Relaxed crystal structures

Cr2N (P-31m), relaxed in r2SCAN:
{"group": "P-31m", "cell": {"a": 4.87, "c": 4.572}, "sites": [["Cr", "6k", 0.3401, 0, 0.2362], ["N", "1a", 0, 0, 0], ["N", "2d", "1/3", "2/3", 0.5]]}

Tc2C (P-31m), relaxed in r2SCAN:
{"group": "P-31m", "cell": {"a": 4.953, "c": 4.942}, "sites": [["Tc", "6k", 0.3551, 0, 0.2285], ["C", "1a", 0, 0, 0], ["C", "2d", "1/3", "2/3", 0.5]]}

Tc2H (P-31m), relaxed in r2SCAN:
{"group": "P-31m", "cell": {"a": 4.869, "c": 4.423}, "sites": [["Tc", "6k", 0.3342, 0, 0.2441], ["H", "1a", 0, 0, 0], ["H", "2d", "1/3", "2/3", 0.5]]}

Ba2N (P-31m), relaxed in r2SCAN:
{"group": "P-31m", "cell": {"a": 6.876, "c": 6.69}, "sites": [["Ba", "6k", 0.3365, 0, 0.262], ["N", "1a", 0, 0, 0], ["N", "2d", "1/3", "2/3", 0.5]]}

Ru2H (P-31m), relaxed in r2SCAN:
{"group": "P-31m", "cell": {"a": 4.81, "c": 4.372}, "sites": [["Ru", "6k", 0.3337, 0, 0.2462], ["H", "1a", 0, 0, 0], ["H", "2d", "1/3", "2/3", 0.5]]}

Ir2H (P-31m), relaxed in r2SCAN:
{"group": "P-31m", "cell": {"a": 4.788, "c": 4.713}, "sites": [["Ir", "6k", 0.3351, 0, 0.2451], ["H", "1a", 0, 0, 0], ["H", "2d", "1/3", "2/3", 0.5]]}

Mo2H (P-31m), relaxed in PBEsol:
{"group": "P-31m", "cell": {"a": 4.87, "c": 4.82}, "sites": [["Mo", "6k", 0.3345, 0, 0.2469], ["H", "1a", 0, 0, 0], ["H", "2d", "1/3", "2/3", 0.5]]}

Tc2H (P-31m), relaxed in LDA:
{"group": "P-31m", "cell": {"a": 4.819, "c": 4.387}, "sites": [["Tc", "6k", 0.334, 0, 0.2446], ["H", "1a", 0, 0, 0], ["H", "2d", "1/3", "2/3", 0.5]]}

Mo6C2H (P-31m), relaxed in r2SCAN:
{"group": "P-31m", "cell": {"a": 5.183, "c": 4.663}, "sites": [["Mo", "6k", 0.3317, 0, 0.2469], ["H", "1a", 0, 0, 0], ["C", "2d", "1/3", "2/3", 0.5]]}
